Relaxed structures: Pbca HfO2(010) on R-3m Bi2Te2Se(0001)

3 cells of HfO2(010) on 5 of Bi2Te2Se(0001), with [10-1] along [10-10]; the film is strained by +3.6% and −1.6% in the plane and −0.5% along its normal. The learned potential PET-MAD placed the film on the substrate, for up to three pairs of terminations. DFT then relaxed up to 6 Å on each side of the interface, with the rest of the substrate held and the rest of the film rigid, and the same atoms of each slab alone.

The interface (30 Bi, 48 Hf, 96 O, 15 Se and 30 Te atoms), relaxed in r2SCAN+rVV10:
219
Lattice="0 7.4588 0 -10.7658 -3.7294 0 0 0 64" pbc="T T F"
Te -10.757 -3.725 7.349
Te -8.604 0.005 7.349
Te -4.298 0.005 7.349
Te -6.451 3.734 7.349
Te -2.145 3.734 7.349
Bi -8.606 -2.481 9.104
Bi -10.759 1.248 9.104
Bi -6.453 1.248 9.104
Bi -2.147 1.248 9.104
Bi -4.3 4.977 9.104
Se -10.761 -1.24 10.955
Se -6.455 -1.24 10.955
Se -8.608 2.49 10.955
Se -4.302 2.49 10.955
Se -2.148 6.219 10.955
Bi -8.613 0 12.792
Bi -4.306 0 12.792
Bi 0 0 12.792
Bi -6.46 3.729 12.792
Bi -2.153 3.729 12.792
Te -8.613 -2.486 14.55
Te -6.46 1.243 14.55
Te -2.153 1.243 14.55
Te -4.306 4.973 14.55
Te 0 4.973 14.55
Te -6.46 -1.243 17.655
Te -8.613 2.486 17.655
Te -4.306 2.486 17.655
Te 0 2.486 17.655
Te -2.153 6.216 17.655
Bi -8.613 0 19.414
Bi -4.306 0 19.414
Bi 0 0 19.414
Bi -6.46 3.729 19.414
Bi -2.153 3.729 19.414
Se -8.613 -2.486 21.26
Se -6.46 1.243 21.26
Se -2.153 1.243 21.26
Se -4.306 4.973 21.26
Se 0 4.973 21.26
Bi -6.46 -1.243 23.107
Bi -8.613 2.486 23.107
Bi -4.306 2.486 23.107
Bi 0 2.486 23.107
Bi -2.153 6.216 23.107
Te -8.613 0 24.866
Te -4.306 0 24.866
Te 0 0 24.866
Te -6.46 3.729 24.866
Te -2.153 3.729 24.866
Te -8.613 -2.486 27.97
Te -6.46 1.243 27.97
Te -2.153 1.243 27.97
Te -4.306 4.973 27.97
Te 0 4.972 27.97
Bi -6.46 -1.243 29.729
Bi -8.613 2.486 29.729
Bi -4.306 2.486 29.729
Bi 0 2.486 29.729
Bi -2.153 6.216 29.729
Se -4.362 0.09 31.543
Se -6.556 3.7 31.545
Se -2.096 3.737 31.546
Se -8.602 -0.035 31.638
Se -10.686 3.664 31.617
Bi -4.308 4.957 33.256
Bi -2.161 1.233 33.361
Bi -6.429 1.253 33.415
Bi -10.728 1.211 33.51
Bi -8.617 -2.506 33.559
Te -4.21 2.583 35.023
Te -2.285 6.163 35.026
Te -6.328 -1.216 35.161
Te -0.079 2.395 35.247
Te -8.612 2.465 35.306
O -7.966 -2.558 37.483
O -8.987 0.004 37.543
O -5.551 3.652 37.499
O -0.719 4.941 37.478
O -1.765 0.05 37.613
O -4.316 1.15 37.555
Hf -9.426 -1.678 38.472
Hf -9.825 1.565 38.476
Hf -6.286 5.255 38.456
Hf -2.21 5.787 38.492
Hf -2.661 1.553 38.566
Hf -5.822 2.009 38.553
O -6.162 -0.127 39.325
O -7.795 1.894 39.33
O -0.617 1.904 39.346
O -9.741 3.61 39.327
O -2.562 3.615 39.308
O -4.215 5.613 39.269
O -7.916 -1.847 39.902
O -9.736 0.021 39.909
O -2.567 -0.006 39.95
O -6.139 3.739 39.916
O -0.73 5.618 39.916
O -4.315 1.891 39.963
Hf -7.766 0.142 40.744
Hf -0.569 0.149 40.748
Hf -4.164 3.888 40.75
Hf -4.493 -0.19 40.753
Hf -8.07 3.561 40.75
Hf -0.884 3.565 40.754
O -9.68 -2.835 41.71
O -6.098 0.891 41.705
O -8.768 1.855 41.692
O -1.595 1.858 41.69
O -2.503 4.634 41.7
O -5.174 5.573 41.684
O -7.894 -0.945 42.481
O -10.589 -0.003 42.499
O -3.43 0.001 42.507
O -4.311 2.804 42.493
O -7.006 3.731 42.5
O -0.72 6.52 42.486
Hf -6.257 -1.999 43.43
Hf -9.591 -1.732 43.431
Hf -9.846 1.731 43.43
Hf -2.669 1.731 43.43
Hf -6.002 1.998 43.431
Hf -2.413 5.727 43.431
O -6.051 0.02 44.336
O -7.938 1.801 44.343
O -0.761 1.801 44.343
O -9.639 3.75 44.336
O -2.462 3.75 44.336
O -4.349 5.53 44.343
O -7.952 -1.921 44.808
O -9.654 0.028 44.8
O -2.477 0.027 44.8
O -4.364 1.808 44.808
O -6.065 3.757 44.8
O -0.775 5.537 44.808
Hf -4.411 -0.17 45.713
Hf -7.746 0.099 45.714
Hf -0.569 0.099 45.714
Hf -8 3.559 45.713
Hf -0.823 3.559 45.713
Hf -4.158 3.829 45.714
O -10.598 -1.9 46.649
O -7.009 1.83 46.649
O -3.42 5.559 46.649
O -6.109 -0.958 46.658
O -9.697 2.771 46.658
O -2.52 2.771 46.658
O -4.314 0.908 47.441
O -7.903 4.637 47.441
O -0.726 4.637 47.441
O -8.805 -0.034 47.451
O -1.627 -0.034 47.451
O -5.216 3.696 47.451
Hf -6.204 -2.034 48.388
Hf -9.537 -1.766 48.386
Hf -9.793 1.696 48.388
Hf -2.615 1.696 48.388
Hf -5.948 1.964 48.386
Hf -2.36 5.693 48.386
O -6.155 -0.058 49.291
O -7.857 1.889 49.299
O -0.679 1.889 49.299
O -9.744 3.671 49.291
O -2.567 3.671 49.291
O -4.268 5.618 49.299
O -7.845 -1.845 49.764
O -9.731 -0.062 49.756
O -2.554 -0.062 49.756
O -4.257 1.885 49.764
O -6.142 3.667 49.756
O -0.668 5.614 49.764
Hf -4.461 -0.137 50.669
Hf -7.795 0.134 50.668
Hf -0.618 0.134 50.668
Hf -8.05 3.592 50.669
Hf -0.872 3.592 50.669
Hf -4.206 3.863 50.668
O -9.685 -2.808 51.62
O -6.096 0.922 51.62
O -8.797 1.858 51.602
O -1.619 1.859 51.602
O -2.508 4.651 51.62
O -5.208 5.588 51.602
O -7.881 -0.973 52.398
O -10.553 -0.02 52.418
O -3.376 -0.02 52.418
O -4.292 2.756 52.398
O -6.965 3.709 52.418
O -0.704 6.485 52.398
Hf -6.279 -2.049 53.354
Hf -9.537 -1.713 53.359
Hf -9.867 1.68 53.354
Hf -2.69 1.68 53.354
Hf -5.949 2.016 53.359
Hf -2.36 5.746 53.359
O -6.114 0.016 54.178
O -7.936 1.865 54.175
O -0.758 1.865 54.175
O -9.703 3.745 54.178
O -2.526 3.745 54.178
O -4.347 5.595 54.175
O -7.943 -1.981 54.799
O -9.598 0.024 54.819
O -2.421 0.024 54.819
O -4.354 1.749 54.799
O -6.01 3.753 54.819
O -0.765 5.478 54.799
Hf -4.476 -0.332 55.587
Hf -7.599 0.189 55.605
Hf -0.422 0.189 55.605
Hf -8.065 3.397 55.587
Hf -0.888 3.397 55.587
Hf -4.011 3.918 55.605
O -7.327 1.863 56.604
O -0.15 1.863 56.604
O -3.738 5.593 56.604
O -6.116 -0.565 56.659
O -9.705 3.164 56.659
O -2.528 3.164 56.659

The strained slab of Pbca HfO2(010) alone (48 Hf and 96 O atoms), relaxed in r2SCAN+rVV10:
144
Lattice="0 7.4588 0 -10.7658 -3.7294 0 0 0 33.6" pbc="T T F"
O -7.917 -2.469 7.223
O -4.329 1.261 7.223
O -0.74 4.991 7.223
O -9.081 0.01 7.277
O -1.903 0.011 7.277
O -5.492 3.74 7.277
Hf -9.396 -1.666 8.245
Hf -5.807 2.063 8.245
Hf -2.219 5.792 8.245
Hf -9.864 1.543 8.265
Hf -2.687 1.544 8.265
Hf -6.275 5.273 8.265
O -6.152 -0.111 9.067
O -7.804 1.896 9.051
O -0.626 1.896 9.051
O -9.741 3.618 9.066
O -2.564 3.618 9.066
O -4.215 5.626 9.051
O -7.91 -1.841 9.681
O -9.735 0.007 9.682
O -2.558 0.007 9.682
O -4.322 1.889 9.681
O -6.147 3.736 9.682
O -0.733 5.618 9.681
Hf -4.485 -0.176 10.5
Hf -7.749 0.156 10.495
Hf -0.572 0.156 10.494
Hf -8.073 3.554 10.5
Hf -0.896 3.554 10.5
Hf -4.161 3.885 10.494
O -8.767 1.854 11.438
O -1.59 1.854 11.438
O -5.178 5.583 11.438
O -9.682 -2.83 11.457
O -6.094 0.899 11.457
O -2.505 4.628 11.457
O -7.898 -0.931 12.237
O -4.31 2.798 12.237
O -0.721 6.527 12.237
O -10.601 0.005 12.255
O -3.424 0.005 12.255
O -7.013 3.734 12.255
Hf -6.257 -1.995 13.181
Hf -9.59 -1.728 13.182
Hf -9.846 1.734 13.181
Hf -2.668 1.734 13.181
Hf -6.002 2.001 13.182
Hf -2.413 5.731 13.182
O -6.05 0.024 14.087
O -7.938 1.804 14.093
O -0.76 1.804 14.093
O -9.639 3.753 14.087
O -2.462 3.753 14.087
O -4.349 5.534 14.093
O -7.952 -1.918 14.558
O -9.654 0.031 14.551
O -2.477 0.031 14.551
O -4.364 1.811 14.558
O -6.065 3.76 14.551
O -0.775 5.541 14.558
Hf -4.411 -0.167 15.463
Hf -7.746 0.103 15.464
Hf -0.569 0.103 15.464
Hf -8 3.563 15.463
Hf -0.823 3.563 15.463
Hf -4.157 3.832 15.464
O -10.597 -1.896 16.399
O -6.109 -0.955 16.409
O -7.009 1.833 16.399
O -9.697 2.775 16.409
O -2.52 2.775 16.409
O -3.42 5.562 16.399
O -8.804 -0.03 17.201
O -1.627 -0.03 17.201
O -4.314 0.911 17.192
O -5.216 3.699 17.201
O -7.903 4.641 17.192
O -0.726 4.641 17.192
Hf -6.204 -2.03 18.138
Hf -9.537 -1.762 18.136
Hf -9.792 1.699 18.138
Hf -2.615 1.699 18.138
Hf -5.948 1.967 18.136
Hf -2.36 5.697 18.136
O -6.155 -0.055 19.041
O -7.856 1.893 19.049
O -0.679 1.892 19.049
O -9.743 3.675 19.041
O -2.566 3.675 19.041
O -4.268 5.622 19.049
O -7.845 -1.841 19.514
O -9.731 -0.059 19.506
O -2.554 -0.059 19.506
O -4.256 1.888 19.514
O -6.142 3.671 19.506
O -0.668 5.617 19.514
Hf -4.461 -0.134 20.419
Hf -7.795 0.137 20.418
Hf -0.618 0.137 20.418
Hf -8.049 3.595 20.419
Hf -0.872 3.595 20.419
Hf -4.206 3.866 20.418
O -9.685 -2.804 21.371
O -6.096 0.925 21.371
O -8.796 1.862 21.352
O -1.619 1.862 21.352
O -2.507 4.654 21.371
O -5.208 5.591 21.352
O -7.881 -0.97 22.148
O -4.292 2.759 22.148
O -0.703 6.489 22.148
O -10.553 -0.017 22.169
O -3.376 -0.017 22.169
O -6.965 3.713 22.169
Hf -6.279 -2.046 23.105
Hf -9.537 -1.71 23.11
Hf -9.867 1.684 23.105
Hf -2.69 1.684 23.105
Hf -5.949 2.02 23.11
Hf -2.36 5.749 23.11
O -6.114 0.019 23.929
O -7.935 1.869 23.926
O -0.758 1.869 23.926
O -9.703 3.749 23.929
O -2.526 3.749 23.929
O -4.347 5.598 23.926
O -7.942 -1.977 24.549
O -4.354 1.752 24.549
O -0.765 5.481 24.549
O -9.598 0.027 24.57
O -2.421 0.027 24.57
O -6.009 3.756 24.57
Hf -4.476 -0.329 25.337
Hf -8.065 3.401 25.337
Hf -0.888 3.401 25.337
Hf -7.599 0.193 25.355
Hf -0.422 0.193 25.355
Hf -4.01 3.922 25.355
O -6.116 -0.562 26.409
O -7.327 1.867 26.354
O -0.149 1.867 26.354
O -9.705 3.168 26.409
O -2.528 3.168 26.409
O -3.738 5.596 26.354
